Relaxed structures: Fm-3m Au(100) on I4/mmm Rb2HgO2(001)

10 cells of Au(100) on 5 of Rb2HgO2(001), with [021] along [2-10]; the film is strained by −0.6% and −0.6% in the plane and +0.9% along its normal. The learned potential PET-MAD placed the film on the substrate, for up to three pairs of terminations. DFT then relaxed up to 6 Å on each side of the interface, with the rest of the substrate held and the rest of the film rigid, and the same atoms of each slab alone.

The interface (Au60Hg15O30Rb30), relaxed in r2SCAN+rVV10:
135
Lattice="4.0872 8.1744 0 -8.1744 4.0872 0 0 0 46.08" pbc="T T F"
Rb -2.037 2.052 6.591
Rb -6.124 6.139 6.591
Rb -2.037 6.139 6.591
Rb 2.05 6.139 6.591
Rb -2.037 10.226 6.591
O -8.166 4.098 7.092
O -4.078 4.098 7.092
O 0.009 4.098 7.092
O -4.079 8.185 7.092
O 0.009 8.185 7.092
Hg 0.004 0.006 9.061
Hg -4.083 4.093 9.061
Hg 0.004 4.093 9.061
Hg -4.083 8.18 9.061
Hg 0.004 8.18 9.061
O 0 0 11.03
O -4.087 4.087 11.03
O 0 4.087 11.03
O -4.087 8.174 11.03
O 0 8.174 11.03
Rb -2.044 2.044 11.432
Rb -6.131 6.131 11.432
Rb -2.044 6.131 11.432
Rb 2.044 6.131 11.432
Rb -2.044 10.218 11.432
Rb 0 0 13.791
Rb -4.087 4.087 13.791
Rb 0 4.087 13.791
Rb -4.087 8.174 13.791
Rb 0 8.174 13.791
O -2.044 2.044 14.193
O -6.131 6.131 14.193
O -2.044 6.131 14.193
O 2.044 6.131 14.193
O -2.044 10.218 14.193
Hg -2.044 2.044 16.177
Hg -6.131 6.131 16.177
Hg -2.044 6.131 16.177
Hg 2.044 6.131 16.177
Hg -2.044 10.218 16.177
O -2.044 2.044 18.161
O -6.131 6.131 18.161
O -2.044 6.131 18.161
O 2.044 6.131 18.161
O -2.044 10.218 18.161
Rb 0 0 18.564
Rb -4.087 4.087 18.564
Rb 0 4.087 18.564
Rb -4.087 8.174 18.564
Rb 0 8.174 18.564
Rb -2.044 2.044 20.922
Rb -6.131 6.131 20.922
Rb -2.044 6.131 20.922
Rb 2.044 6.131 20.922
Rb -2.044 10.218 20.922
O -0.001 0.002 21.318
O -4.086 4.088 21.315
O 0.001 4.087 21.319
O -4.088 8.175 21.312
O 0.001 8.176 21.315
Hg -0.004 0.002 23.287
Hg -4.082 4.084 23.284
Hg 0.002 4.08 23.288
Hg -4.089 8.17 23.281
Hg 0.006 8.177 23.285
O -4.081 4.081 25.236
O 0.003 4.079 25.242
O -4.087 8.166 25.232
O 0.006 8.173 25.237
O -4.088 12.258 25.24
Rb -6.138 6.115 25.833
Rb -2.033 6.116 25.817
Rb 2.038 6.129 25.826
Rb -2.042 10.222 25.814
Rb -2.033 2.046 25.85
Au -0.461 0.567 29.044
Au -0.063 3.442 29.038
Au -2.933 3.845 29.066
Au -5.779 4.248 29.085
Au 0.337 6.295 29.092
Au -2.526 6.71 29.141
Au -5.369 7.129 29.108
Au 0.747 9.141 29.077
Au -2.102 9.551 29.148
Au -4.949 9.974 29.116
Au -1.691 2.203 31.106
Au -4.543 2.615 31.149
Au 1.558 4.665 31.143
Au -1.295 5.05 31.139
Au -7.022 5.896 31.121
Au 1.989 7.528 31.135
Au -4.162 5.47 31.155
Au -0.868 7.919 31.172
Au -3.749 8.343 31.185
Au -3.326 11.219 31.154
Au -0.473 0.582 33.234
Au -0.07 3.431 33.234
Au -2.923 3.836 33.239
Au -5.788 4.257 33.242
Au 0.346 6.291 33.243
Au -2.518 6.697 33.248
Au -5.389 7.114 33.244
Au 0.764 9.156 33.24
Au -2.103 9.57 33.249
Au -4.973 9.982 33.245
Au -1.701 2.208 35.329
Au -4.562 2.616 35.329
Au 1.569 4.66 35.329
Au -1.292 5.069 35.329
Au -4.153 5.478 35.329
Au -7.014 5.886 35.329
Au 1.977 7.521 35.329
Au -0.884 7.93 35.329
Au -3.745 8.338 35.329
Au -3.336 11.2 35.329
Au -0.481 0.562 37.419
Au -0.073 3.423 37.419
Au -2.934 3.832 37.419
Au -5.795 4.24 37.419
Au 0.336 6.284 37.419
Au -2.525 6.693 37.419
Au -5.386 7.101 37.419
Au 0.745 9.145 37.419
Au -2.116 9.554 37.419
Au -4.977 9.962 37.419
Au -1.705 2.197 39.481
Au -4.566 2.606 39.481
Au 1.564 4.65 39.481
Au -1.297 5.058 39.481
Au -4.158 5.467 39.481
Au -7.019 5.876 39.481
Au 1.973 7.511 39.481
Au -0.888 7.919 39.481
Au -3.749 8.328 39.481
Au -3.34 11.189 39.481

The strained slab of Fm-3m Au(100) alone (Au60), relaxed in r2SCAN+rVV10:
60
Lattice="4.0872 8.1744 0 -8.1744 4.0872 0 0 0 24" pbc="T T F"
Au -0.47 0.57 6.826
Au -0.062 3.43 6.826
Au -2.922 3.839 6.826
Au -5.784 4.249 6.826
Au 0.347 6.292 6.826
Au -2.514 6.701 6.826
Au -5.375 7.109 6.826
Au 0.757 9.152 6.826
Au -2.105 9.562 6.826
Au -4.966 9.971 6.826
Au -1.699 2.206 8.865
Au -4.56 2.615 8.864
Au 1.57 4.658 8.864
Au -1.291 5.067 8.864
Au -4.151 5.476 8.864
Au -7.012 5.884 8.865
Au 1.98 7.52 8.866
Au -0.882 7.928 8.864
Au -3.743 8.337 8.864
Au -3.334 11.198 8.865
Au -0.476 0.576 10.954
Au -0.068 3.437 10.953
Au -2.928 3.845 10.954
Au -5.789 4.254 10.954
Au 0.341 6.297 10.954
Au -2.52 6.706 10.954
Au -5.381 7.115 10.954
Au 0.75 9.158 10.954
Au -2.111 9.567 10.954
Au -4.972 9.976 10.954
Au -1.705 2.211 13.041
Au -4.566 2.62 13.041
Au 1.565 4.664 13.041
Au -1.296 5.072 13.041
Au -4.157 5.481 13.041
Au -7.018 5.89 13.041
Au 1.973 7.525 13.041
Au -0.888 7.933 13.041
Au -3.749 8.342 13.041
Au -3.34 11.203 13.041
Au -0.485 0.565 15.13
Au -0.077 3.426 15.13
Au -2.938 3.835 15.13
Au -5.799 4.244 15.13
Au 0.332 6.287 15.13
Au -2.529 6.696 15.13
Au -5.39 7.105 15.13
Au 0.741 9.148 15.13
Au -2.12 9.557 15.13
Au -4.981 9.966 15.13
Au -1.709 2.201 17.193
Au -4.571 2.61 17.193
Au 1.56 4.653 17.193
Au -1.301 5.062 17.193
Au -4.162 5.471 17.193
Au -7.023 5.879 17.193
Au 1.969 7.514 17.193
Au -0.892 7.923 17.193
Au -3.753 8.332 17.193
Au -3.344 11.193 17.193
